Relaxed point defects in ZnZr4N3 (P63/mmc)

Each is one defect in a periodic cell, named by the atoms that it adds and removes. Nearby atoms may have rearranged, and its site needn't be the most stable one. Unless it was free, the lattice is the bulk crystal's, which may come from another functional.

One interstitial H atom (HN24Zn8Zr32), relaxed in r2SCAN with the lattice free:
65
Lattice="3.2613 5.6418 -0.0173 3.2613 -5.6418 0.0173 0 0.077 -24.6147" pbc="T T T"
Zr 3.257 -3.689 -23.265
Zr 1.628 -0.867 -23.272
Zr 4.889 -0.867 -23.274
Zr 3.26 1.952 -23.283
N 3.258 -1.802 -21.989
N 1.628 1.015 -21.997
N 4.889 1.016 -21.998
N 3.259 3.84 -22.006
Zr 3.257 -5.56 -20.726
Zr 1.628 -2.741 -20.733
Zr 4.889 -2.74 -20.737
Zr 3.26 0.082 -20.743
Zn 3.26 -3.676 -18.488
Zn 1.628 -0.846 -18.496
Zn 4.889 -0.849 -18.496
Zn 3.257 1.966 -18.505
Zr 3.259 0.092 -16.253
Zr 3.258 -5.55 -16.236
Zr 1.628 -2.729 -16.248
Zr 4.889 -2.729 -16.248
N 3.26 -1.784 -15.003
N 1.628 1.037 -15.01
N 4.889 1.037 -15.01
N 3.257 3.858 -15.021
Zr 3.258 -3.66 -13.713
Zr 1.628 -0.84 -13.72
Zr 4.889 -0.84 -13.717
Zr 3.259 1.982 -13.73
N 3.259 0.104 -12.358
N 3.258 -5.538 -12.341
N 1.628 -2.719 -12.347
N 4.889 -2.718 -12.348
Zr 3.254 -1.774 -11.001
Zr 1.628 1.043 -11.032
Zr 4.889 1.053 -10.998
Zr 3.263 3.867 -11.018
N 3.242 -3.647 -9.711
N 1.628 -0.824 -9.73
N 4.889 -0.833 -9.746
N 3.275 1.995 -9.729
Zr 3.242 -5.527 -8.451
Zr 4.889 -2.708 -8.505
Zr 3.275 0.114 -8.469
Zr 1.628 -2.673 -8.384
H 1.628 1.043 -7.578
Zn 3.533 -1.787 -6.193
Zn 4.889 0.948 -6.175
Zn 2.984 3.854 -6.21
Zn 1.628 -0.139 -6.095
Zr 1.628 -2.804 -3.967
Zr 1.628 2.762 -3.957
Zr 3.28 -0.016 -3.882
Zr 6.499 -0.016 -3.882
N 3.245 -3.761 -2.658
N 3.272 1.881 -2.676
N 1.628 -0.956 -2.636
N 4.889 -1.001 -2.647
Zr 3.254 -1.903 -1.376
Zr 1.628 0.929 -1.381
Zr 4.889 0.936 -1.385
Zr 3.263 3.739 -1.394
N 3.258 -0.011 -0.025
N 1.628 2.812 -0.038
N 4.889 2.815 -0.032
N 3.259 5.631 -0.042

One Zn vacancy (N42Zn13Zr56), relaxed in r2SCAN:
111
Lattice="-8.146 -2.8219 0 6.5168 -5.6437 0 0 0 24.5815" pbc="T T T"
N -1.625 -8.461 0.024
N -3.256 -5.65 0.024
N -0.006 -5.643 0.024
N 3.256 -5.645 0.013
N -4.885 -2.823 0.013
N -1.629 -2.819 0.013
N 1.629 -2.822 0.016
Zr -1.629 -6.584 1.401
Zr 1.619 -6.586 1.367
Zr -6.516 -3.76 1.37
Zr -3.252 -3.77 1.367
Zr -0.003 -3.763 1.37
Zr 3.26 -3.765 1.37
Zr -1.626 -0.931 1.367
N -4.855 -4.712 2.643
N 1.605 -4.726 2.643
N -3.258 -1.881 2.624
N -0.008 -1.849 2.643
N -0.011 -7.51 2.671
N -1.636 -4.72 2.671
N 4.906 -4.701 2.671
Zr 3.262 -5.648 3.885
Zr -4.886 -2.816 3.885
Zr -1.635 -2.823 3.885
Zr 1.629 -2.822 3.861
Zr -3.286 -5.64 3.975
Zr 0.017 -5.621 3.975
Zr 0.011 -0.026 3.975
Zn 1.783 -6.682 6.145
Zn -6.239 -3.925 6.145
Zn 2.979 -3.921 6.145
Zn -3.251 -3.58 6.145
Zn 0.002 -3.441 6.145
Zn -1.791 -1.025 6.145
Zr -3.286 -5.64 8.316
Zr 0.017 -5.621 8.316
Zr 0.011 -0.026 8.316
Zr 3.262 -5.648 8.406
Zr -4.886 -2.816 8.406
Zr -1.635 -2.823 8.406
Zr 1.629 -2.822 8.43
N -0.011 -7.51 9.62
N -4.855 -4.712 9.648
N -1.636 -4.72 9.62
N 1.605 -4.726 9.648
N 4.906 -4.701 9.62
N -0.008 -1.849 9.648
N -3.258 -1.881 9.667
Zr -1.629 -6.584 10.889
Zr 1.619 -6.586 10.924
Zr -6.516 -3.76 10.921
Zr -3.252 -3.77 10.924
Zr -0.003 -3.763 10.921
Zr 3.26 -3.765 10.921
Zr -1.626 -0.931 10.924
N -1.625 -8.461 12.267
N -3.256 -5.65 12.267
N -0.006 -5.643 12.267
N 3.256 -5.645 12.278
N -4.885 -2.823 12.278
N -1.629 -2.819 12.278
N 1.629 -2.822 12.275
Zr -0.001 -7.525 13.637
Zr -4.888 -4.703 13.637
Zr -1.629 -4.704 13.637
Zr 1.629 -4.703 13.637
Zr 4.889 -4.702 13.637
Zr -3.258 -1.881 13.643
Zr 0 -1.882 13.637
N -1.629 -6.584 14.922
N 1.628 -6.584 14.921
N -6.516 -3.761 14.921
N -3.258 -3.764 14.921
N -0.001 -3.762 14.921
N 3.259 -3.764 14.921
N -1.628 -0.94 14.921
Zr -3.259 -5.643 16.175
Zr 0 -5.644 16.175
Zr 3.258 -5.644 16.175
Zr -4.887 -2.822 16.175
Zr -1.629 -2.822 16.175
Zr 1.629 -2.822 16.172
Zr 0 0 16.175
Zn 0.004 -7.529 18.436
Zn -4.896 -4.706 18.436
Zn -1.628 -4.698 18.436
Zn 1.631 -4.695 18.436
Zn 4.882 -4.704 18.436
Zn -3.258 -1.881 18.436
Zn 0.007 -1.887 18.436
Zr -3.259 -5.643 20.697
Zr 0 -5.644 20.697
Zr 3.258 -5.644 20.697
Zr -4.887 -2.822 20.697
Zr -1.629 -2.822 20.697
Zr 1.629 -2.822 20.7
Zr 0 0 20.697
N -1.629 -6.584 21.951
N 1.628 -6.584 21.952
N -6.516 -3.761 21.951
N -3.258 -3.764 21.952
N -0.001 -3.762 21.951
N 3.259 -3.764 21.951
N -1.628 -0.94 21.952
Zr -0.001 -7.525 23.236
Zr -4.888 -4.703 23.236
Zr -1.629 -4.704 23.236
Zr 1.629 -4.703 23.236
Zr 4.889 -4.702 23.236
Zr -3.258 -1.881 23.229
Zr 0 -1.882 23.236

One N vacancy (N41Zn14Zr56), relaxed in r2SCAN:
111
Lattice="-8.146 -2.8219 0 6.5168 -5.6437 0 0 0 24.5815" pbc="T T T"
N -3.265 -5.633 0
N 0.005 -5.633 0
N 3.246 -5.645 0
N -4.875 -2.821 0
N -1.635 -2.833 0
N 1.636 -2.832 0
Zr 1.62 -6.586 1.346
Zr -3.258 -3.762 1.342
Zr 0.003 -3.753 1.346
Zr 3.265 -3.77 1.346
Zr -1.627 -6.537 1.371
Zr -6.477 -3.788 1.371
Zr -1.671 -0.962 1.371
N 0.016 -7.518 2.64
N 1.629 -4.703 2.639
N 4.873 -4.693 2.64
N -0.002 -1.899 2.64
N -4.88 -4.706 2.652
N -1.631 -4.696 2.652
N -3.264 -1.886 2.652
Zr 0 0 3.836
Zr -3.254 -5.654 3.902
Zr -0.001 -5.65 3.894
Zr 3.265 -5.642 3.894
Zr -4.899 -2.821 3.902
Zr -1.623 -2.813 3.902
Zr 1.624 -2.817 3.894
Zn -1.6 -6.652 6.14
Zn 1.634 -6.56 6.147
Zn -6.59 -3.754 6.14
Zn -3.258 -3.762 6.142
Zn 0.019 -3.779 6.147
Zn 3.235 -3.77 6.147
Zn -1.585 -0.882 6.14
Zr -3.255 -5.647 8.389
Zr -0.001 -5.644 8.397
Zr 3.26 -5.644 8.397
Zr -4.893 -2.823 8.389
Zr -1.628 -2.817 8.389
Zr 1.629 -2.82 8.397
Zr 0 0 8.423
N -4.884 -4.704 9.647
N -1.631 -4.7 9.647
N -3.261 -1.884 9.647
N 0.005 -7.524 9.656
N 1.629 -4.703 9.651
N 4.884 -4.7 9.656
N -0.001 -1.886 9.656
Zr -1.629 -6.583 10.934
Zr 1.63 -6.585 10.932
Zr -6.515 -3.764 10.934
Zr -3.258 -3.762 10.929
Zr -0.001 -3.763 10.932
Zr 3.259 -3.761 10.932
Zr -1.631 -0.941 10.934
N -3.258 -5.642 12.29
N 0.001 -5.643 12.291
N 3.257 -5.643 12.291
N -4.886 -2.823 12.29
N -1.63 -2.823 12.29
N 1.629 -2.823 12.291
N 0 0 12.291
Zr 0.002 -7.524 13.647
Zr -4.888 -4.704 13.649
Zr -1.628 -4.703 13.649
Zr 4.886 -4.702 13.647
Zr -3.259 -1.88 13.649
Zr 0 -1.883 13.647
Zr 1.629 -4.703 13.653
N -1.628 -6.579 14.926
N 1.632 -6.581 14.934
N -6.513 -3.766 14.926
N -3.258 -3.762 14.93
N 0.001 -3.766 14.934
N 3.255 -3.762 14.934
N -1.634 -0.942 14.926
Zr -3.258 -5.645 16.185
Zr -0.001 -5.649 16.192
Zr 3.263 -5.642 16.192
Zr -4.889 -2.821 16.185
Zr -1.628 -2.821 16.185
Zr 1.626 -2.818 16.192
Zr 0 0 16.158
Zn -0.044 -7.584 18.441
Zn -4.864 -4.695 18.435
Zn -1.648 -4.687 18.435
Zn 1.629 -4.703 18.44
Zn 4.961 -4.712 18.441
Zn -3.263 -1.905 18.435
Zn -0.029 -1.813 18.441
Zr -0.006 -5.653 20.68
Zr -3.253 -5.648 20.687
Zr 3.27 -5.645 20.68
Zr -4.894 -2.824 20.687
Zr -1.628 -2.815 20.687
Zr 1.624 -2.812 20.68
Zr 0 0 20.746
N -1.627 -6.567 21.941
N 1.635 -6.579 21.929
N -6.502 -3.773 21.941
N -3.258 -3.762 21.942
N 0.001 -3.77 21.929
N 3.251 -3.76 21.929
N -1.646 -0.948 21.941
Zr 0.042 -7.504 23.21
Zr -4.894 -4.696 23.235
Zr -1.632 -4.712 23.235
Zr 1.629 -4.703 23.239
Zr 4.848 -4.677 23.21
Zr -3.249 -1.879 23.235
Zr -0.003 -1.928 23.21
